Relaxed structures from a DFT study of an O vacancy holding one H in amorphous In-W oxide (In:W = 14:1)

They can include metastable forms and reference structures, such as a clean host or a free molecule. Learned potentials proposed many of the starting structures, and made any amorphous part.

A periodic cell (HIn56O95W4, charge +1), relaxed in r2SCAN:
156
Lattice="12.7245 0 0 0 12.7245 0 0 0 12.7245" pbc="T T T"
In 11.519 1.78 0.033
O 0.839 2.669 0.112
O 4.316 6.527 0.058
O 7.932 0.063 0.186
H 10.552 11.219 0.164
O 4.094 3.819 0.346
In 2.075 0.928 0.409
O 11.034 3.74 0.415
In 5.7 12.669 0.403
In 2.037 6.381 0.458
In 8.877 4.353 0.561
O 6.81 5.007 0.551
O 12.65 5.886 0.708
W 6.215 6.926 0.766
O 1.206 10.437 0.788
O 3.704 12.403 0.863
In 12.2 11.725 1.146
O 11.411 8.411 1.153
O 5.609 8.548 1.374
O 10.956 0.68 1.739
O 8.547 2.558 1.696
In 0.172 3.982 1.73
O 8.352 10.21 1.716
O 2.148 4.862 1.928
In 10.894 6.494 1.928
O 7.644 7.083 1.852
O 1.183 0.053 2.096
W 3.85 3.747 2.128
In 0.459 9.022 2.135
In 8.42 0.51 2.164
O 2.707 2.348 2.167
O 1.758 7.514 2.192
O 5.097 5.69 2.374
O 6.316 12.274 2.377
O 9.383 5.076 2.578
In 2.93 11.422 2.553
O 5.23 2.769 2.728
In 6.437 10.03 2.707
O 11.819 10.51 2.885
O 12.235 5.393 3.3
In 9.735 9.954 3.309
O 12.67 2.656 3.443
O 4.492 10.262 3.384
O 10.04 7.753 3.512
In 8.426 3.317 3.614
In 8.282 6.54 3.745
O 9.528 12.203 3.724
In 1.613 1.401 3.787
In 1.427 6.256 3.814
O 1.795 10.056 3.771
In 5.478 0.894 3.919
In 11.181 0.905 3.856
O 3.544 4.614 3.894
O 3.415 0.29 4.046
O 7.555 1.369 3.984
W 4.879 6.313 4.109
O 6.225 7.466 4.19
O 3.432 7.342 4.287
O 7.785 10.056 4.388
O 0.221 0.048 4.732
O 10.227 2.702 4.66
O 7.602 4.808 4.77
In 0.083 10.51 4.829
In 11.97 4.113 4.999
O 0.212 7.85 4.956
In 3.564 9.5 5.046
O 10.766 9.757 5.271
In 8.006 12.231 5.277
In 10.8 7.532 5.501
O 1.205 5.156 5.641
O 5.95 12.284 5.635
O 4.956 2.101 5.683
O 2.094 2.28 5.735
In 3.704 3.745 5.742
O 5.103 5.456 5.688
O 8.517 7.242 5.8
O 10.782 0.273 6.217
O 10.833 5.441 6.165
In 3.38 0.631 6.308
In 7.572 9.036 6.3
O 3.267 11.209 6.347
O 5.483 9.306 6.456
In 9.869 2.123 6.638
O 8.142 1.063 6.69
In 7.374 5.621 6.718
O 2.753 8.436 6.706
In 0.958 7.266 6.834
In 0.067 0.563 6.852
O 12.176 2.731 6.877
O 0.109 10.905 6.896
In 10.571 11.035 6.885
O 8.46 10.896 6.973
In 6.378 1.82 7.274
In 5.269 11.271 7.338
O 11.377 7.737 7.546
In 1.201 3.804 7.552
O 6.531 3.906 7.695
O 3.258 4.119 7.7
O 1.88 0.304 7.801
O 4.756 0.648 8.036
O 5.931 6.653 7.952
In 4.462 8.179 8.001
In 1.999 10.523 7.972
O 0.525 5.717 8.242
In 10.842 5.785 8.29
O 8.032 8.564 8.382
O 9.63 2.946 8.45
O 8.682 5.743 8.582
O 1.102 8.578 8.727
In 4.811 4.977 8.812
O 3.984 10.174 8.773
O 10.6 10.591 8.88
O 12.02 0.485 9.008
In 11.842 8.961 9.195
In 8.461 10.371 9.233
O 6.413 11.02 9.162
In 7.968 3.867 9.388
O 3.472 6.719 9.379
O 6.934 1.836 9.453
In 11.407 2.486 9.455
O 0.916 2.751 9.474
In 7.252 7.165 9.713
In 1.316 0.551 9.821
O 11.216 4.49 9.911
In 1.311 6.752 9.902
O 1.411 11.209 9.89
In 4.832 1.434 10.048
O 5.567 8.598 10.015
O 6.403 5.203 10.249
O 4.276 3.489 10.31
O 11.757 7.17 10.433
W 5.126 10.563 10.516
O 8.949 11.937 10.578
In 11.142 11.95 10.568
O 4.401 12.173 10.572
O 10.405 1.404 11.05
In 8.189 1.212 11.117
In 2.238 3.397 11.085
O 8.99 9.197 11.131
O 11.974 9.92 11.131
O 2.732 1.362 11.156
In 4.052 7.721 11.178
O 1.467 5.238 11.358
O 8.166 3.34 11.465
O 3.694 9.809 11.461
In 1.445 9.966 11.519
O 1.889 7.885 11.632
In 11.683 5.305 11.703
O 5.856 1.621 11.926
In 5.921 3.806 11.856
O 6.886 7.373 11.919
O 6.295 10.795 11.938
O 12.723 0.083 11.993
In 10.641 8.271 11.974
In 8.5 10.761 12.445
O 9.966 6.247 12.628

A periodic cell (HIn56O95W4, charge +1), relaxed in HSE06:
156
Lattice="12.7245 0 0 0 12.7245 0 0 0 12.7245" pbc="T T T"
In 11.509 1.769 0.015
O 0.815 2.639 0.093
O 4.352 6.561 0.068
O 7.933 0.075 0.189
H 10.546 11.189 0.185
In 2.098 0.946 0.421
O 11.007 3.726 0.382
O 4.193 3.788 0.374
In 5.697 12.667 0.384
O 6.814 5.02 0.532
In 1.999 6.39 0.458
In 8.863 4.35 0.586
O 12.635 5.844 0.664
W 6.23 6.938 0.75
O 1.195 10.404 0.781
O 3.709 12.395 0.85
In 12.213 11.71 1.128
O 11.455 8.369 1.185
O 5.664 8.561 1.368
O 10.976 0.664 1.709
O 8.559 2.556 1.728
In 0.174 3.966 1.694
O 8.361 10.239 1.738
O 2.158 4.802 1.795
In 10.915 6.469 1.944
O 7.622 7.045 1.879
O 1.207 0.026 2.077
O 2.719 2.338 2.142
W 3.831 3.77 2.116
In 8.376 0.512 2.176
O 1.702 7.438 2.243
In 0.489 9.016 2.156
O 5.063 5.678 2.387
O 6.295 12.288 2.366
O 9.395 5.071 2.584
In 2.964 11.425 2.552
In 6.446 10.046 2.717
O 5.164 2.821 2.838
O 11.819 10.506 2.869
O 12.26 5.358 3.277
In 9.738 9.96 3.327
O 12.665 2.631 3.391
O 4.49 10.233 3.385
O 10.045 7.745 3.528
In 8.447 3.309 3.637
O 9.523 12.239 3.732
In 11.176 0.939 3.793
In 1.618 1.385 3.75
In 8.294 6.532 3.755
O 1.784 10.069 3.778
In 5.467 0.91 3.937
O 3.404 4.675 3.868
In 1.42 6.21 3.898
O 3.424 0.27 4.022
O 7.532 1.379 3.981
W 4.852 6.308 4.106
O 6.205 7.429 4.205
O 3.424 7.347 4.359
O 7.791 10.06 4.396
O 0.177 0.089 4.711
O 10.244 2.681 4.678
O 7.691 4.802 4.806
In 0.079 10.631 4.787
In 11.98 4.081 4.981
O 0.224 7.723 5.021
In 3.558 9.516 5.06
O 10.815 9.757 5.263
In 8.016 12.239 5.294
In 10.807 7.523 5.505
O 1.186 4.929 5.597
O 5.116 5.36 5.602
O 5.968 12.296 5.646
O 4.909 2.106 5.695
O 2.079 2.185 5.694
In 3.601 3.723 5.678
O 8.506 7.254 5.809
O 10.854 5.44 6.144
O 10.795 0.254 6.286
In 3.382 0.625 6.313
In 7.578 9.044 6.319
O 3.294 11.226 6.354
O 5.495 9.316 6.478
O 8.128 1.1 6.666
In 9.883 2.094 6.654
In 7.358 5.616 6.711
O 2.74 8.513 6.75
In 0.079 0.6 6.847
O 12.178 2.724 6.91
In 0.918 7.428 6.933
O 0.142 10.914 6.861
In 10.603 11.011 6.892
O 8.492 10.886 6.968
In 6.36 1.839 7.251
In 5.284 11.281 7.342
In 1.174 3.868 7.564
O 11.339 7.736 7.578
O 6.522 3.905 7.694
O 3.243 4.12 7.652
O 1.873 0.288 7.805
O 5.894 6.643 7.913
O 4.771 0.655 8.037
In 4.461 8.201 8.015
In 2.007 10.569 7.98
O 0.574 5.796 8.214
In 10.796 5.757 8.236
O 9.65 2.994 8.428
O 8.023 8.568 8.412
O 8.659 5.731 8.567
In 4.783 4.966 8.784
O 1.062 8.619 8.779
O 3.996 10.197 8.776
O 10.605 10.58 8.883
O 12.033 0.5 9.032
O 6.422 10.999 9.16
In 11.795 8.935 9.254
In 8.47 10.37 9.255
O 6.954 1.838 9.444
In 11.411 2.502 9.442
In 7.951 3.854 9.369
O 3.467 6.739 9.374
O 0.92 2.768 9.455
In 7.212 7.15 9.687
In 1.313 0.555 9.819
O 11.288 4.526 9.858
In 1.305 6.755 9.929
O 1.447 11.224 9.906
In 4.858 1.438 10.039
O 5.554 8.587 10.013
O 6.379 5.203 10.219
O 4.274 3.474 10.293
O 11.775 7.191 10.508
W 5.124 10.569 10.51
O 8.965 11.949 10.581
In 11.142 11.957 10.563
O 4.427 12.18 10.565
O 10.396 1.444 11.027
In 8.196 1.222 11.116
In 2.228 3.389 11.054
O 11.979 9.934 11.143
O 2.711 1.362 11.157
In 4.046 7.717 11.177
O 9.037 9.236 11.172
O 1.556 5.248 11.349
O 3.707 9.808 11.443
O 8.157 3.352 11.455
In 1.44 9.967 11.512
O 1.902 7.894 11.647
In 11.601 5.31 11.695
In 5.944 3.811 11.835
O 5.87 1.613 11.91
O 6.919 7.376 11.92
O 6.299 10.805 11.916
O 12.674 0.06 11.983
In 10.653 8.291 12.033
In 8.515 10.784 12.466
O 9.952 6.258 12.657
